Relaxed structures from a DFT study of these cases:
- MoCl5 adsorbed on a full inhibitor layer of trimethoxy(propyl)silane (bound by Si(nPr)(OMe)3 + H* → SiC5H13O2* + CH4O; 2.3 per nm²) on hydroxylated monoclinic ZrO2(-111), with 4.5 bridging OH per nm²
- the reaction MoCl5 → MoCl4* + Cl* at a full inhibitor layer of trimethoxy(propyl)silane (bound by Si(nPr)(OMe)3 + H* → SiC5H13O2* + CH4O; 2.3 per nm²) on hydroxylated monoclinic ZrO2(-111), with 4.5 bridging OH per nm²
- the reaction O-H* + MoCl5 → O-MoCl4* + HCl at a full inhibitor layer of trimethoxy(propyl)silane (bound by Si(nPr)(OMe)3 + H* → SiC5H13O2* + CH4O; 2.3 per nm²) on hydroxylated monoclinic ZrO2(-111), with 4.5 bridging OH per nm²
- MoCl5 adsorbed on a full inhibitor layer of trimethoxy(propyl)silane (bound by Si(nPr)(OMe)3 + H* → SiC5H13O2* + CH4O; 2.3 per nm²), less one molecule per cell, on hydroxylated monoclinic ZrO2(-111), with 4.5 bridging OH per nm²
- the reaction O-H* + MoCl5 → O-MoCl4* + HCl at a full inhibitor layer of trimethoxy(propyl)silane (bound by Si(nPr)(OMe)3 + H* → SiC5H13O2* + CH4O; 2.3 per nm²), less one molecule per cell, on hydroxylated monoclinic ZrO2(-111), with 4.5 bridging OH per nm²
- the reaction MoCl5 → MoCl4* + Cl* at a full inhibitor layer of trimethoxy(propyl)silane (bound by Si(nPr)(OMe)3 + H* → SiC5H13O2* + CH4O; 2.3 per nm²), less one molecule per cell, on hydroxylated monoclinic ZrO2(-111), with 4.5 bridging OH per nm²
- the reaction O-[C5H13O2Si]* + MoCl5 → O-MoCl4* + [C5H13O2Si]Cl* at a full inhibitor layer of trimethoxy(propyl)silane (bound by Si(nPr)(OMe)3 + H* → SiC5H13O2* + CH4O; 2.3 per nm²), less one molecule per cell, on hydroxylated monoclinic ZrO2(-111), with 4.5 bridging OH per nm²

They can include metastable forms and reference structures, such as a clean host or a free molecule. Learned potentials proposed many of the starting structures, and made any amorphous part.

A slab (C10Cl5H36MoO82Si2Zr36, net moment 1 μB), relaxed in r2SCAN+rVV10 with the first 45 atoms held:
172
Lattice="11.9703 0 0 -4.9808 11.1149 0 0 0 30" pbc="T T F"
H 0.136 2.003 6.001
H 6.455 5.707 6.001
H 0.808 9.414 6
H 7.439 2.711 6.131
H 1.79 6.416 6.131
H -3.862 10.115 6.135
O -0.314 2.757 6.399
O 6.005 6.461 6.4
O 0.357 10.167 6.4
O 7.946 3.331 6.665
O 2.297 7.037 6.664
O -3.355 10.739 6.665
O 10.665 0.424 7.316
O 5.014 4.129 7.315
O -0.636 7.834 7.316
O 4.149 0.677 7.63
O 8.146 0.699 7.563
Zr 9.684 2.355 7.648
O -1.501 4.382 7.631
O 2.496 4.404 7.561
Zr 4.033 6.059 7.648
O -3.155 8.109 7.562
O 4.819 8.087 7.63
Zr -1.617 9.764 7.648
Zr 3.741 2.632 8.046
Zr -1.91 6.337 8.046
Zr 4.411 10.042 8.046
Zr 6.226 0.108 8.101
Zr 0.575 3.813 8.1
Zr 6.894 7.518 8.101
O 1.751 2.014 8.175
O 8.07 5.719 8.178
O 2.42 9.424 8.178
Zr 0.501 0.4 8.405
Zr 6.821 4.106 8.405
Zr 1.17 7.811 8.405
O 5.89 2.14 8.743
O 0.24 5.845 8.743
O 6.559 9.55 8.743
O -0.659 2.231 9.026
O 5.661 5.936 9.027
O 0.01 9.641 9.027
O 8.57 3.07 9.241
O 2.919 6.775 9.241
O -2.731 10.48 9.241
O 3.795 3 9.983
O -1.869 6.698 9.996
O 4.46 10.396 9.989
O 6.671 0.178 10.314
O 1.019 3.884 10.313
O 7.348 7.578 10.324
O 0.247 0.308 10.544
O 6.576 4.032 10.54
O 0.913 7.729 10.537
Zr 5.55 2.036 10.857
Zr -0.112 5.746 10.871
Zr 6.223 9.44 10.866
O 4.25 0.472 11.106
O -1.395 4.168 11.102
O 4.924 7.872 11.102
Zr 0.405 9.738 11.148
Zr -0.261 2.321 11.157
Zr 6.057 6.034 11.159
Zr 8.627 3.527 11.259
Zr 2.961 7.25 11.259
Zr -2.686 10.943 11.272
O 9.738 1.727 11.382
O 4.093 5.453 11.4
O -1.571 9.146 11.38
Zr 8.447 0.147 11.584
Zr 2.784 3.871 11.563
Zr -2.847 7.568 11.606
O 1.801 1.854 11.886
O 8.134 5.548 11.921
O 2.464 9.273 11.892
O 7.301 1.986 12.061
O 1.643 5.695 12.067
O -4.005 9.378 12.096
O 4.584 3.014 12.428
O 5.246 10.37 12.448
O -1.077 6.705 12.463
O -0.277 2.647 13.194
O 6.142 6.45 13.219
O 0.395 10.066 13.182
O 8.938 3.601 13.488
O 3.238 7.32 13.452
O -2.387 11.009 13.495
O 2.447 3.744 13.639
O 8.129 0.053 13.685
O -3.168 7.44 13.742
Zr 1.501 1.743 14.039
Zr 7.881 5.422 14.028
Zr 2.137 9.156 14.041
Zr 7.652 2.045 14.318
Zr 2.023 5.705 14.336
O 5.687 1.514 14.432
Zr 4.524 3.337 14.414
Zr -3.655 9.441 14.368
O 0.245 0.146 14.5
O 6.592 3.923 14.485
O 0.012 5.169 14.456
Zr -1.1 6.962 14.507
O 0.936 7.551 14.535
Zr 5.204 10.662 14.469
O 6.352 8.844 14.564
Zr 4.969 7.286 14.656
Zr -0.592 11.07 14.702
Zr -1.231 3.568 14.776
O 4.115 5.366 14.822
O 9.73 1.632 15.011
O -1.545 9.08 15.026
O 3.299 1.787 15.096
O 3.93 9.099 15.095
O -2.375 5.391 15.18
O 0.587 2.76 15.65
O 1.221 10.209 15.661
H 1.136 3.503 16.024
O 6.703 6.467 16.007
H 1.766 10.895 16.084
H 7.265 7.253 16.211
O 7.702 1.614 16.325
O 1.852 5.004 16.282
O -3.55 8.953 16.374
O 10.109 0.027 16.678
O -1.082 7.547 16.718
O -1.278 10.655 16.733
H 2.674 4.96 16.782
Si 9.249 1.498 16.877
O 10.192 2.965 16.918
Si -1.969 9.035 16.853
Cl 5.031 3.697 17.163
H 5.173 0.852 17.346
H 0.203 6.086 17.339
H 6.332 9.625 17.309
Cl 4.132 6.943 17.376
C 4.234 0.432 17.719
H -0.238 4.056 17.733
C 5.469 10.178 17.678
C -0.534 6.76 17.777
H 4.633 9.502 17.846
H 3.53 1.246 17.89
Cl 8.093 4.746 17.932
Mo 6.084 5.693 17.95
C -0.931 3.274 18.034
H 7.231 0.007 18.269
H -0.352 2.395 18.321
H -1.321 6.196 18.282
H -0.027 7.4 18.499
H 5.736 10.676 18.61
H -0.539 11.016 18.645
C 8.845 1.397 18.736
C -2.125 9.047 18.747
H 8.383 2.372 18.939
H -1.53 3.617 18.879
H -4.055 9.979 18.856
Cl 6.85 7.579 18.974
H -2.497 8.055 19.033
C 7.827 0.314 19.135
H -2.754 11.105 19.081
H -1.151 9.13 19.248
C -3.08 10.092 19.33
H 9.708 1.348 19.407
H 3.369 10.53 19.473
H 6.29 1.639 19.893
Cl 5.277 5.03 19.971
C 6.881 0.784 20.236
H 1.208 11.111 20.545
C -3.223 9.98 20.844
H 7.439 1.103 21.12
H -3.58 8.987 21.129
H -3.927 10.716 21.241
H -2.261 10.137 21.34

A slab (C10H36O82Si2Zr36), relaxed in r2SCAN+rVV10 with the first 45 atoms held:
166
Lattice="11.9703 0 0 -4.9808 11.1149 0 0 0 30" pbc="T T F"
H 0.136 2.003 6.001
H 6.455 5.707 6.001
H 0.808 9.414 6
H 7.439 2.711 6.131
H 1.79 6.416 6.131
H -3.862 10.115 6.135
O -0.314 2.757 6.399
O 6.005 6.461 6.4
O 0.357 10.167 6.4
O 7.946 3.331 6.665
O 2.297 7.037 6.664
O -3.355 10.739 6.665
O 10.665 0.424 7.316
O 5.014 4.129 7.315
O -0.636 7.834 7.316
O 4.149 0.677 7.63
O 8.146 0.699 7.563
Zr 9.684 2.355 7.648
O -1.501 4.382 7.631
O 2.496 4.404 7.561
Zr 4.033 6.059 7.648
O -3.155 8.109 7.562
O 4.819 8.087 7.63
Zr -1.617 9.764 7.648
Zr 3.741 2.632 8.046
Zr -1.91 6.337 8.046
Zr 4.411 10.042 8.046
Zr 6.226 0.108 8.101
Zr 0.575 3.813 8.1
Zr 6.894 7.518 8.101
O 1.751 2.014 8.175
O 8.07 5.719 8.178
O 2.42 9.424 8.178
Zr 0.501 0.4 8.405
Zr 6.821 4.106 8.405
Zr 1.17 7.811 8.405
O 5.89 2.14 8.743
O 0.24 5.845 8.743
O 6.559 9.55 8.743
O -0.659 2.231 9.026
O 5.661 5.936 9.027
O 0.01 9.641 9.027
O 8.57 3.07 9.241
O 2.919 6.775 9.241
O -2.731 10.48 9.241
O 3.79 2.987 9.985
O -1.867 6.696 9.994
O 4.458 10.402 9.99
O 6.672 0.172 10.317
O 1.015 3.879 10.309
O 7.349 7.582 10.317
O 0.251 0.316 10.542
O 6.575 4.02 10.535
O 0.918 7.731 10.538
Zr 5.554 2.026 10.85
Zr -0.11 5.746 10.87
Zr 6.217 9.442 10.867
O 4.255 0.473 11.121
O -1.396 4.169 11.116
Zr 6.063 6.023 11.125
O 4.923 7.874 11.094
Zr -0.265 2.319 11.162
Zr 0.404 9.731 11.16
Zr 8.624 3.533 11.271
Zr 2.963 7.243 11.268
Zr -2.686 10.951 11.273
O 9.734 1.731 11.391
O 4.087 5.443 11.374
O -1.572 9.152 11.383
Zr 8.45 0.142 11.593
Zr 2.773 3.877 11.557
Zr -2.851 7.565 11.6
O 1.798 1.862 11.907
O 8.128 5.549 11.92
O 2.468 9.264 11.915
O 7.296 1.976 12.07
O 1.637 5.688 12.065
O -4.002 9.393 12.082
O 4.587 3.03 12.42
O 5.245 10.384 12.447
O -1.06 6.716 12.458
O -0.274 2.65 13.202
O 6.092 6.4 13.153
O 0.396 10.047 13.198
O 8.909 3.588 13.506
O 3.249 7.271 13.456
O -2.388 11.03 13.508
O 8.139 0.031 13.705
O 2.471 3.769 13.652
O -3.168 7.455 13.706
Zr 1.487 1.756 14.07
Zr 7.841 5.448 14.07
Zr 2.157 9.136 14.064
Zr 7.639 2.032 14.321
Zr -3.658 9.447 14.345
O 5.665 1.502 14.404
Zr 4.531 3.33 14.377
Zr 2.034 5.709 14.374
O 0.243 0.158 14.518
O 6.566 3.89 14.537
O 0.025 5.179 14.471
Zr -1.096 6.975 14.492
O 6.348 8.868 14.48
Zr 5.2 10.64 14.484
Zr 5.052 7.237 14.634
O 0.947 7.555 14.567
Zr -0.596 11.053 14.714
Zr -1.258 3.598 14.754
O 9.737 1.624 15.044
O 4.125 5.359 15.012
O -1.563 9.08 15.017
O 3.304 1.811 15.129
O -2.367 5.43 15.14
O 3.95 9.034 15.136
O 0.539 2.771 15.685
O 6.775 6.467 15.719
O 1.215 10.209 15.677
H 1.07 3.503 16.088
H 7.318 7.178 16.111
H 1.757 10.918 16.074
O 7.656 1.515 16.302
O 1.853 5.056 16.338
O -3.579 8.913 16.342
O 10.07 0.013 16.692
O -1.05 7.562 16.742
Si 9.217 1.523 16.836
O 9.955 3.121 16.798
H 2.708 5.002 16.776
Si -2.012 9.005 16.848
O -1.326 10.628 16.759
H 0.531 6.395 17.34
H 6.246 9.582 17.355
H 4.979 0.885 17.54
H -1.018 4.756 17.518
C -0.085 7.2 17.737
C 5.367 10.138 17.684
C 4.007 0.445 17.786
H 3.254 1.233 17.833
H 4.513 9.467 17.789
C -1.734 4.015 17.875
H 0.56 8.055 17.956
H 9.326 4.528 18.19
H 7.207 0.136 18.368
H 5.586 10.615 18.638
C 8.86 1.504 18.707
H -1.294 3.476 18.712
H -0.581 6.877 18.654
C -2.252 8.956 18.732
H -3.366 10.835 18.724
H -0.893 11.058 18.747
H 8.379 2.475 18.879
H -2.52 7.922 18.984
H 7.653 9.419 19.04
C 7.878 0.42 19.185
H -1.319 9.139 19.278
C -3.354 9.88 19.262
H 9.747 1.508 19.352
H 3.44 10.628 19.46
H 6.437 1.745 20.115
C 7.038 0.87 20.376
H 6.358 0.082 20.713
C -3.248 10.145 20.758
H -2.317 10.665 20.999
H -4.075 10.76 21.122
H 7.671 1.148 21.222
H -3.253 9.208 21.321

A slab (C10H36O82Si2Zr36), relaxed in r2SCAN+rVV10 with the first 45 atoms held:
166
Lattice="11.9703 0 0 -4.9808 11.1149 0 0 0 30" pbc="T T F"
H 0.136 2.003 6.001
H 6.455 5.707 6.001
H 0.808 9.414 6
H 7.439 2.711 6.131
H 1.79 6.416 6.131
H -3.862 10.115 6.135
O -0.314 2.757 6.399
O 6.005 6.461 6.4
O 0.357 10.167 6.4
O 7.946 3.331 6.665
O 2.297 7.037 6.664
O -3.355 10.739 6.665
O 10.665 0.424 7.316
O 5.014 4.129 7.315
O -0.636 7.834 7.316
O 4.149 0.677 7.63
O 8.146 0.699 7.563
Zr 9.684 2.355 7.648
O -1.501 4.382 7.631
O 2.496 4.404 7.561
Zr 4.033 6.059 7.648
O -3.155 8.109 7.562
O 4.819 8.087 7.63
Zr -1.617 9.764 7.648
Zr 3.741 2.632 8.046
Zr -1.91 6.337 8.046
Zr 4.411 10.042 8.046
Zr 6.226 0.108 8.101
Zr 0.575 3.813 8.1
Zr 6.894 7.518 8.101
O 1.751 2.014 8.175
O 8.07 5.719 8.178
O 2.42 9.424 8.178
Zr 0.501 0.4 8.405
Zr 6.821 4.106 8.405
Zr 1.17 7.811 8.405
O 5.89 2.14 8.743
O 0.24 5.845 8.743
O 6.559 9.55 8.743
O -0.659 2.231 9.026
O 5.661 5.936 9.027
O 0.01 9.641 9.027
O 8.57 3.07 9.241
O 2.919 6.775 9.241
O -2.731 10.48 9.241
O 3.79 2.987 9.985
O -1.867 6.695 9.994
O 4.457 10.402 9.991
O 6.672 0.171 10.317
O 1.015 3.879 10.308
O 7.348 7.582 10.317
O 0.251 0.316 10.542
O 6.574 4.019 10.535
O 0.918 7.732 10.538
Zr 5.555 2.026 10.85
Zr -0.11 5.746 10.87
Zr 6.215 9.443 10.867
O 4.255 0.473 11.121
O -1.396 4.169 11.119
Zr 6.063 6.023 11.124
O 4.923 7.874 11.094
Zr -0.265 2.319 11.161
Zr 0.404 9.732 11.161
Zr 8.623 3.531 11.272
Zr 2.962 7.243 11.268
Zr -2.686 10.951 11.272
O 9.734 1.731 11.392
O 4.087 5.443 11.375
O -1.572 9.153 11.384
Zr 8.45 0.143 11.596
Zr 2.773 3.877 11.557
Zr -2.851 7.565 11.598
O 1.798 1.863 11.906
O 8.128 5.548 11.919
O 2.467 9.265 11.917
O 7.295 1.975 12.071
O 1.637 5.688 12.065
O -4.003 9.393 12.083
O 4.587 3.028 12.42
O 5.244 10.385 12.449
O -1.06 6.717 12.457
O -0.275 2.644 13.201
O 6.092 6.4 13.152
O 0.396 10.049 13.2
O 8.91 3.587 13.508
O 3.248 7.273 13.456
O -2.389 11.03 13.506
O 8.139 0.033 13.71
O 2.471 3.769 13.651
O -3.17 7.454 13.703
Zr 1.487 1.755 14.068
Zr 7.84 5.449 14.069
Zr 2.157 9.137 14.065
Zr 7.638 2.033 14.328
Zr -3.659 9.445 14.343
O 5.665 1.501 14.412
Zr 4.531 3.33 14.376
Zr 2.035 5.709 14.372
O 0.244 0.156 14.525
O 6.565 3.891 14.534
O 0.026 5.18 14.468
Zr -1.097 6.977 14.489
O 6.347 8.868 14.481
Zr 5.199 10.64 14.486
Zr 5.051 7.237 14.633
O 0.947 7.556 14.569
Zr -0.599 11.052 14.714
Zr -1.256 3.601 14.75
O 9.74 1.625 15.049
O 4.124 5.359 15.012
O -1.565 9.078 15.011
O 3.303 1.81 15.127
O -2.367 5.433 15.138
O 3.948 9.033 15.136
O 0.543 2.771 15.682
O 6.774 6.467 15.717
O 1.207 10.205 15.683
H 1.074 3.503 16.084
H 7.317 7.179 16.108
H 1.745 10.904 16.102
O 7.661 1.542 16.315
O 1.855 5.054 16.337
O -3.582 8.895 16.341
O 10.054 0.006 16.695
O -1.048 7.562 16.741
Si 9.225 1.537 16.838
O 9.977 3.131 16.792
H 2.711 4.999 16.771
O -1.352 10.626 16.754
Si -2.02 8.997 16.85
H 0.561 6.422 17.322
H 6.274 9.604 17.349
H 4.864 0.967 17.518
H -0.919 4.719 17.51
C -0.038 7.245 17.708
H 4.535 9.398 17.709
C 5.36 10.112 17.663
C 3.926 0.466 17.775
H 3.127 1.206 17.825
C -1.688 4.029 17.859
H 0.615 8.11 17.856
H 9.394 4.602 18.136
H 5.52 10.555 18.645
H 6.889 0.832 18.708
C 8.923 1.497 18.714
H -1.304 3.483 18.719
H -0.492 6.964 18.66
C -2.25 8.937 18.736
H 3.036 10.624 18.712
H -0.932 11.088 18.737
H -3.383 10.801 18.831
H 8.582 2.494 19.014
H -2.475 7.891 18.981
H 7.64 9.353 18.982
C 7.837 0.501 19.139
H 9.838 1.322 19.297
H -1.321 9.154 19.278
C -3.385 9.804 19.287
C 7.701 0.375 20.651
C -3.351 9.943 20.804
H 1.915 10.806 20.932
H 8.626 0.001 21.098
H 7.489 1.347 21.104
H -2.431 10.432 21.134
H -4.193 10.532 21.178
H -3.388 8.962 21.284

A slab (C10Cl5H36MoO82Si2Zr36, net moment 1 μB), relaxed in r2SCAN+rVV10 with the first 45 atoms held:
172
Lattice="11.9703 0 0 -4.9808 11.1149 0 0 0 30" pbc="T T F"
H 0.136 2.003 6.001
H 6.455 5.707 6.001
H 0.808 9.414 6
H 7.439 2.711 6.131
H 1.79 6.416 6.131
H -3.862 10.115 6.135
O -0.314 2.757 6.399
O 6.005 6.461 6.4
O 0.357 10.167 6.4
O 7.946 3.331 6.665
O 2.297 7.037 6.664
O -3.355 10.739 6.665
O 10.665 0.424 7.316
O 5.014 4.129 7.315
O -0.636 7.834 7.316
O 4.149 0.677 7.63
O 8.146 0.699 7.563
Zr 9.684 2.355 7.648
O -1.501 4.382 7.631
O 2.496 4.404 7.561
Zr 4.033 6.059 7.648
O -3.155 8.109 7.562
O 4.819 8.087 7.63
Zr -1.617 9.764 7.648
Zr 3.741 2.632 8.046
Zr -1.91 6.337 8.046
Zr 4.411 10.042 8.046
Zr 6.226 0.108 8.101
Zr 0.575 3.813 8.1
Zr 6.894 7.518 8.101
O 1.751 2.014 8.175
O 8.07 5.719 8.178
O 2.42 9.424 8.178
Zr 0.501 0.4 8.405
Zr 6.821 4.106 8.405
Zr 1.17 7.811 8.405
O 5.89 2.14 8.743
O 0.24 5.845 8.743
O 6.559 9.55 8.743
O -0.659 2.231 9.026
O 5.661 5.936 9.027
O 0.01 9.641 9.027
O 8.57 3.07 9.241
O 2.919 6.775 9.241
O -2.731 10.48 9.241
O 3.785 3.004 9.985
O -1.855 6.679 10
O 4.464 10.416 9.986
O 6.676 0.177 10.31
O 1.023 3.903 10.329
O 7.349 7.585 10.318
O 0.247 0.318 10.536
O 6.559 4.021 10.538
O 0.923 7.715 10.553
Zr 5.542 2.034 10.863
Zr -0.103 5.741 10.873
Zr 6.217 9.45 10.863
O 4.252 0.461 11.072
O -1.396 4.169 11.114
O 4.915 7.883 11.066
Zr -0.274 2.332 11.163
Zr 6.052 6.035 11.153
Zr 0.414 9.738 11.154
Zr -2.674 10.934 11.24
Zr 8.607 3.537 11.262
Zr 2.976 7.257 11.27
O 9.741 1.744 11.4
O 4.075 5.448 11.388
O -1.557 9.128 11.376
Zr 8.449 0.154 11.587
Zr 2.801 3.86 11.587
Zr -2.856 7.553 11.593
O 1.795 1.856 11.858
O 8.112 5.548 11.893
O 2.487 9.276 11.89
O 7.297 1.983 12.056
O -3.997 9.389 12.069
O 1.642 5.679 12.152
O 4.537 2.969 12.443
O 5.272 10.409 12.444
O -1.062 6.653 12.488
O -0.23 2.685 13.239
O 6.07 6.449 13.167
O 0.466 10.13 13.168
O -2.395 11.039 13.417
O 8.914 3.599 13.485
O 3.239 7.346 13.466
O 8.154 0.063 13.687
O 2.406 3.696 13.712
O -3.226 7.433 13.671
Zr 1.558 1.687 13.958
Zr 7.785 5.469 14.038
Zr 2.176 9.166 14.053
Zr 7.605 2.026 14.322
Zr 2.06 5.724 14.299
Zr -3.621 9.427 14.287
O 5.659 1.461 14.44
O 6.544 3.873 14.405
Zr 4.505 3.287 14.471
Zr -1.11 7.025 14.489
O 6.359 8.883 14.503
Zr 5.234 10.673 14.476
O 0.296 0.177 14.561
O 0.953 7.548 14.57
O -1.514 9.054 14.648
Zr -1.345 3.649 14.697
O 0.089 5.143 14.712
O 4.08 5.332 14.73
Zr 5.018 7.282 14.746
Zr -0.606 10.974 14.732
O 9.779 1.671 15.037
O 3.257 1.669 15.122
O -2.389 5.456 15.094
O 3.965 9.146 15.092
O 6.776 6.425 15.696
O 1.194 10.177 15.698
O 0.629 2.711 15.877
H 1.729 10.879 16.118
H 1.194 3.449 16.228
H 7.3 7.082 16.182
O 7.703 1.517 16.291
O -3.55 8.95 16.312
O 2.191 4.821 16.54
H 0.509 2.088 16.61
O 10.203 0.111 16.711
Si 9.255 1.569 16.838
O 10.018 3.178 16.783
O -1.263 7.649 16.79
O -1.355 10.415 16.868
Cl 4.969 3.512 17.078
Cl 3.84 7.054 17.191
Si -2.211 8.985 17.181
H 0.322 6.428 17.253
H 6.546 9.836 17.425
H 4.704 0.93 17.533
H -1.358 5.009 17.491
H 0.649 8.152 17.481
C -0.102 7.367 17.599
C 5.589 10.27 17.72
C 10.05 4.147 17.845
H 4.837 9.484 17.779
C -0.636 11.094 17.928
H 9.036 4.466 18.088
Mo 3.067 4.74 18.07
H 0.208 10.483 18.249
H -0.396 7.261 18.641
H 3.139 10.611 18.577
H 6.936 0.769 18.721
C 8.927 1.529 18.7
Cl 2.21 2.669 18.739
H -1.431 3.728 18.724
H 7.617 7.66 18.689
H 5.689 10.755 18.689
H 3.675 0.187 18.759
H 8.497 2.491 18.997
H -2.893 6.755 19.013
C -2.603 8.901 18.989
C 7.912 0.444 19.088
H 9.84 1.429 19.301
C 8.523 7.654 19.305
H -3.169 9.803 19.255
Cl 1.6 5.747 19.541
H -1.709 8.918 19.621
Cl 4.73 5.164 19.667
C 7.844 0.196 20.589
C 8.135 7.558 20.774
H 2.114 10.556 20.841
H 7.519 6.678 20.962
H 3.825 10.959 20.972
H 7.592 1.114 21.124
H 7.565 8.437 21.083
H -2.948 7.497 21.409

A slab (C10Cl5H36MoO82Si2Zr36, net moment 1 μB), relaxed in r2SCAN+rVV10 with the first 45 atoms held:
172
Lattice="11.9703 0 0 -4.9808 11.1149 0 0 0 30" pbc="T T F"
H 0.136 2.003 6.001
H 6.455 5.707 6.001
H 0.808 9.414 6
H 7.439 2.711 6.131
H 1.79 6.416 6.131
H -3.862 10.115 6.135
O -0.314 2.757 6.399
O 6.005 6.461 6.4
O 0.357 10.167 6.4
O 7.946 3.331 6.665
O 2.297 7.037 6.664
O -3.355 10.739 6.665
O 10.665 0.424 7.316
O 5.014 4.129 7.315
O -0.636 7.834 7.316
O 4.149 0.677 7.63
O 8.146 0.699 7.563
Zr 9.684 2.355 7.648
O -1.501 4.382 7.631
O 2.496 4.404 7.561
Zr 4.033 6.059 7.648
O -3.155 8.109 7.562
O 4.819 8.087 7.63
Zr -1.617 9.764 7.648
Zr 3.741 2.632 8.046
Zr -1.91 6.337 8.046
Zr 4.411 10.042 8.046
Zr 6.226 0.108 8.101
Zr 0.575 3.813 8.1
Zr 6.894 7.518 8.101
O 1.751 2.014 8.175
O 8.07 5.719 8.178
O 2.42 9.424 8.178
Zr 0.501 0.4 8.405
Zr 6.821 4.106 8.405
Zr 1.17 7.811 8.405
O 5.89 2.14 8.743
O 0.24 5.845 8.743
O 6.559 9.55 8.743
O -0.659 2.231 9.026
O 5.661 5.936 9.027
O 0.01 9.641 9.027
O 8.57 3.07 9.241
O 2.919 6.775 9.241
O -2.731 10.48 9.241
O 3.794 2.994 9.986
O -1.856 6.691 10
O 4.465 10.416 9.987
O 6.676 0.181 10.31
O 1.021 3.901 10.319
O 7.354 7.586 10.326
O 0.246 0.315 10.539
O 6.562 4.017 10.54
O 0.922 7.723 10.547
Zr 5.554 2.028 10.864
Zr -0.121 5.744 10.861
Zr 6.221 9.455 10.87
O 4.248 0.469 11.079
O -1.404 4.171 11.09
O 4.924 7.878 11.053
Zr -0.27 2.329 11.161
Zr 6.053 6.027 11.15
Zr 2.986 7.273 11.249
Zr 0.41 9.743 11.156
Zr 8.613 3.532 11.272
Zr -2.678 10.945 11.26
O 9.744 1.738 11.405
O 4.07 5.444 11.385
O -1.558 9.137 11.391
Zr 8.455 0.149 11.596
Zr 2.798 3.843 11.565
Zr -2.853 7.56 11.601
O 1.79 1.858 11.871
O 8.112 5.549 11.895
O 2.481 9.283 11.884
O 7.298 1.974 12.065
O 1.638 5.687 12.107
O -3.994 9.393 12.082
O 4.552 2.982 12.454
O -1.056 6.648 12.497
O 5.251 10.38 12.453
O -0.241 2.719 13.206
O 6.043 6.408 13.176
O 0.47 10.157 13.166
O 3.262 7.343 13.419
O 8.921 3.595 13.499
O -2.399 11.062 13.459
O 8.157 0.051 13.71
O 2.426 3.722 13.673
O -3.228 7.428 13.674
Zr 1.515 1.721 14.019
Zr 7.825 5.453 14.04
Zr 2.182 9.177 14.046
Zr 2.03 5.751 14.169
Zr 7.618 2.039 14.331
Zr -3.622 9.427 14.306
O 6.534 3.89 14.424
O 0.26 0.151 14.505
O 5.651 1.49 14.46
Zr 4.504 3.303 14.461
Zr -1.106 7.035 14.506
O 0.964 7.574 14.541
O 6.355 8.862 14.521
Zr 5.22 10.652 14.506
O -1.504 9.053 14.646
Zr -1.28 3.627 14.749
Zr 5.036 7.254 14.734
Zr -0.609 10.994 14.73
O 0.139 5.185 14.769
O 3.937 5.367 14.917
O 9.769 1.661 15.043
O 3.27 1.736 15.142
O -2.352 5.45 15.098
O 3.95 9.068 15.122
O 6.818 6.419 15.674
O 1.202 10.187 15.691
O 0.538 2.663 15.752
H 1.066 3.381 16.141
H 1.728 10.891 16.117
H 7.337 7.089 16.151
O 7.677 1.572 16.298
O -3.519 8.88 16.312
O 10.038 0.038 16.699
O 9.992 3.175 16.786
O -1.187 7.672 16.838
O -1.363 10.434 16.827
Si 9.232 1.574 16.851
H 0.57 1.845 16.931
O 2.067 4.612 17.072
Cl 5.166 3.726 17.232
Si -2.187 8.992 17.192
H 0.449 6.525 17.338
H 4.711 0.977 17.404
H 0.72 8.278 17.441
H 6.181 9.601 17.426
H -1.033 4.851 17.492
Cl 4.349 6.95 17.487
C 0.005 7.474 17.632
C 5.294 10.169 17.716
H 4.432 9.51 17.787
C 4.193 0.141 17.876
C -1.702 4.075 17.867
Cl 0.743 1.225 18.173
H 9.346 4.545 18.209
Mo 3.305 4.902 18.167
H -0.067 10.67 18.448
H 3.403 0.538 18.509
H 6.843 0.978 18.694
C 8.895 1.577 18.714
H -1.213 3.541 18.681
H -0.249 7.429 18.692
H 7.702 7.65 18.672
H 5.488 10.651 18.67
H 2.95 10.728 18.766
H 8.569 2.588 18.981
C -2.583 8.967 18.997
C 7.772 0.627 19.15
H -2.826 6.825 19.219
H -3.166 9.875 19.197
H 9.799 1.402 19.309
C -3.422 7.733 19.363
H -1.7 9.029 19.64
Cl 3.343 3.255 19.761
Cl 2.346 6.259 19.783
C 7.612 0.567 20.664
C 8.025 7.784 20.793
H 7.414 8.676 20.945
H 7.411 6.912 21.025
H 1.819 11.014 20.963
H 8.528 0.207 21.14
H 7.397 1.558 21.069
H -3.123 7.819 21.511
